Relaxed crystal structures

CuIn3Ir2S8 (Imm2), relaxed in r2SCAN:
{"group": "Imm2", "cell": {"a": 7.308, "b": 7.352, "c": 10.444}, "sites": [["Cu", "2a", 0, 0, 0], ["In", "2b", 0, 0.5, 0.7369], ["In", "4c", 0.2617, 0, 0.6233], ["Ir", "4d", 0, 0.2528, 0.3657], ["S", "4c", 0.2114, 0, 0.3723], ["S", "4d", 0, 0.2363, 0.5924], ["S", "4c", 0.2814, 0, 0.8693], ["S", "4d", 0, 0.2471, 0.1359]]}

Tl2CuIn3S6 (R3m), relaxed in r2SCAN:
{"group": "R3m", "cell": {"a": 3.833, "c": 64.127}, "sites": [["S", "3a", 0, 0, 0], ["In", "3a", 0, 0, 0.3544], ["S", "3a", 0, 0, 0.7116], ["Tl", "3a", 0, 0, 0.0784], ["S", "3a", 0, 0, 0.4513], ["In", "3a", 0, 0, 0.8061], ["S", "3a", 0, 0, 0.1632], ["Tl", "3a", 0, 0, 0.5301], ["S", "3a", 0, 0, 0.9028], ["In", "3a", 0, 0, 0.2575], ["S", "3a", 0, 0, 0.6165], ["Cu", "3a", 0, 0, 0.9657]]}

Tl2CuIn3Se6 (R3m), relaxed in r2SCAN:
{"group": "R3m", "cell": {"a": 4.01, "c": 66.33}, "sites": [["Se", "3a", 0, 0, 0], ["In", "3a", 0, 0, 0.355], ["Se", "3a", 0, 0, 0.7125], ["Tl", "3a", 0, 0, 0.0789], ["Se", "3a", 0, 0, 0.4503], ["In", "3a", 0, 0, 0.8058], ["Se", "3a", 0, 0, 0.1633], ["Tl", "3a", 0, 0, 0.5298], ["Se", "3a", 0, 0, 0.9009], ["In", "3a", 0, 0, 0.2563], ["Se", "3a", 0, 0, 0.616], ["Cu", "3a", 0, 0, 0.9649]]}

Tl2CuIn3Se6 (R3m), relaxed in r2SCANh:
{"group": "R3m", "cell": {"a": 4.017, "c": 66.047}, "sites": [["Se", "3a", 0, 0, 0], ["In", "3a", 0, 0, 0.3547], ["Se", "3a", 0, 0, 0.7121], ["Tl", "3a", 0, 0, 0.0785], ["Se", "3a", 0, 0, 0.4501], ["In", "3a", 0, 0, 0.8055], ["Se", "3a", 0, 0, 0.1628], ["Tl", "3a", 0, 0, 0.5292], ["Se", "3a", 0, 0, 0.9007], ["In", "3a", 0, 0, 0.2558], ["Se", "3a", 0, 0, 0.6149], ["Cu", "3a", 0, 0, 0.9647]]}

Pb2CuIn3S7 (Cm), relaxed in r2SCAN:
{"group": "Cm", "cell": {"a": 12.788, "b": 3.858, "c": 12.343, "beta": 107}, "sites": [["In", "2a", 0, 0, 0], ["In", "2a", 0.1364, 0, 0.4686], ["In", "2a", 0.8934, 0, 0.5984], ["Pb", "2a", 0.322, 0, 0.2037], ["Pb", "2a", 0.6791, 0, 0.7987], ["Cu", "2a", 0.5869, 0, 0.2266], ["S", "2a", 1.0031, 0, 0.2688], ["S", "2a", 0.0254, 0, 0.8036], ["S", "2a", 0.6481, 0, 0.0719], ["S", "2a", 0.3628, 0, 0.9902], ["S", "2a", 0.7446, 0, 0.4013], ["S", "2a", 0.2825, 0, 0.6585], ["S", "2a", 0.5275, 0, 0.5575]]}

Pb2CuIn3S7 (P-1), no spin, relaxed in r2SCAN:
{"group": "P-1", "cell": {"a": 6.664, "b": 7.75, "c": 12.072, "alpha": 89.83, "beta": 105.18, "gamma": 73.15}, "sites": [["In", "2i", 0.0015, 0.2419, 0.0015], ["In", "2i", 0.2382, 0.696, 0.4327], ["In", "2i", 0.2409, 0.1855, 0.4338], ["Pb", "2i", 0.6428, 0.5941, 0.2094], ["Pb", "2i", 0.6424, 0.092, 0.1857], ["Cu", "2i", 0.1758, 0.4598, 0.1987], ["S", "2i", 0.9775, 0.7534, 0.2244], ["S", "2i", 0.9786, 0.2613, 0.2257], ["S", "2i", 0.2883, 0.4263, 0.0359], ["S", "2i", 0.2909, 0.926, 0.0369], ["S", "2i", 0.459, 0.3885, 0.3689], ["S", "2i", 0.4704, 0.8815, 0.3717], ["S", "1b", 0, 0, 0.5], ["S", "1g", 0, 0.5, 0.5]]}

Pb2CuIn3S7 (P1), no spin, relaxed in r2SCAN:
{"group": "P1", "cell": {"a": 6.68, "b": 7.784, "c": 12.108, "alpha": 89.03, "beta": 105.55, "gamma": 73.68}, "sites": [["In", "1a", 0, 0, 0], ["In", "1a", 0.0087, 0.4799, 0.005], ["In", "1a", 0.2509, 0.9302, 0.4382], ["In", "1a", 0.2566, 0.4127, 0.4255], ["In", "1a", 0.7737, 0.0499, 0.5667], ["In", "1a", 0.7687, 0.5361, 0.5671], ["Pb", "1a", 0.6306, 0.8488, 0.1986], ["Pb", "1a", 0.651, 0.3446, 0.1885], ["Pb", "1a", 0.3669, 0.142, 0.8193], ["Pb", "1a", 0.329, 0.6504, 0.7595], ["Cu", "1a", 0.1775, 0.7389, 0.1906], ["Cu", "1a", 0.8411, 0.7646, 0.8067], ["S", "1a", -0.0222, 0.9968, 0.2367], ["S", "1a", -0.0165, 0.515, 0.2261], ["S", "1a", 0.0256, 0.9792, 0.7798], ["S", "1a", 0.0212, 0.4781, 0.7766], ["S", "1a", 0.2972, 0.6527, 0.0394], ["S", "1a", 0.2972, 0.1613, 0.0393], ["S", "1a", 0.7171, 0.8188, 0.9639], ["S", "1a", 0.7189, 0.314, 0.9682], ["S", "1a", 0.4686, 0.6295, 0.3688], ["S", "1a", 0.4828, 0.1112, 0.3706], ["S", "1a", 0.5588, 0.8465, 0.6328], ["S", "1a", 0.5341, 0.3499, 0.6229], ["S", "1a", 0.0358, 0.7389, 0.5245], ["S", "1a", 0.0097, 0.2432, 0.5017]]}

Pb2CuIn3Se7 (Cm), relaxed in r2SCAN:
{"group": "Cm", "cell": {"a": 13.352, "b": 4.027, "c": 12.96, "beta": 107.11}, "sites": [["In", "2a", 0, 0, 0], ["In", "2a", 0.1416, 0, 0.4659], ["In", "2a", 0.8939, 0, 0.5946], ["Pb", "2a", 0.3206, 0, 0.2003], ["Pb", "2a", 0.6739, 0, 0.7892], ["Cu", "2a", 0.5789, 0, 0.2199], ["Se", "2a", 0.0005, 0, 0.2706], ["Se", "2a", 0.025, 0, 0.8032], ["Se", "2a", 0.6504, 0, 0.0726], ["Se", "2a", 0.3611, 0, 0.989], ["Se", "2a", 0.7475, 0, 0.3962], ["Se", "2a", 0.2835, 0, 0.6581], ["Se", "2a", 0.53, 0, 0.5588]]}

Cu3In7Sn2S16 (Pmm2), relaxed in r2SCAN:
{"group": "Pmm2", "cell": {"a": 7.511, "b": 7.518, "c": 10.646}, "sites": [["Cu", "1a", 0, 0, 0], ["Cu", "1d", 0.5, 0.5, 0.495], ["Cu", "1c", 0.5, 0, 0.2395], ["In", "1b", 0, 0.5, 0.7411], ["Sn", "2g", 0, 0.2484, 0.3581], ["In", "2e", 0.2655, 0, 0.6193], ["In", "2h", 0.5, 0.2345, 0.8718], ["In", "2f", 0.2556, 0.5, 0.1226], ["S", "2e", 0.2483, 0, 0.864], ["S", "2g", 0, 0.2573, 0.1213], ["S", "2f", 0.2399, 0.5, 0.37], ["S", "2h", 0.5, 0.2481, 0.6221], ["S", "2e", 0.2414, 0, 0.3682], ["S", "2h", 0.5, 0.2565, 0.116], ["S", "2g", 0, 0.2326, 0.6037], ["S", "2f", 0.2662, 0.5, 0.8749]]}

CuIn5Se8 (F-43m), relaxed in r2SCAN:
{"group": "F-43m", "cell": {"a": 11.265}, "sites": [["Cu", "4a", 0, 0, 0], ["In", "4c", 0.25, 0.25, 0.25], ["In", "16e", 0.6317, 0.6317, 0.6317], ["Se", "16e", 0.3843, 0.3843, 0.3843], ["Se", "16e", 0.8734, 0.8734, 0.8734]]}
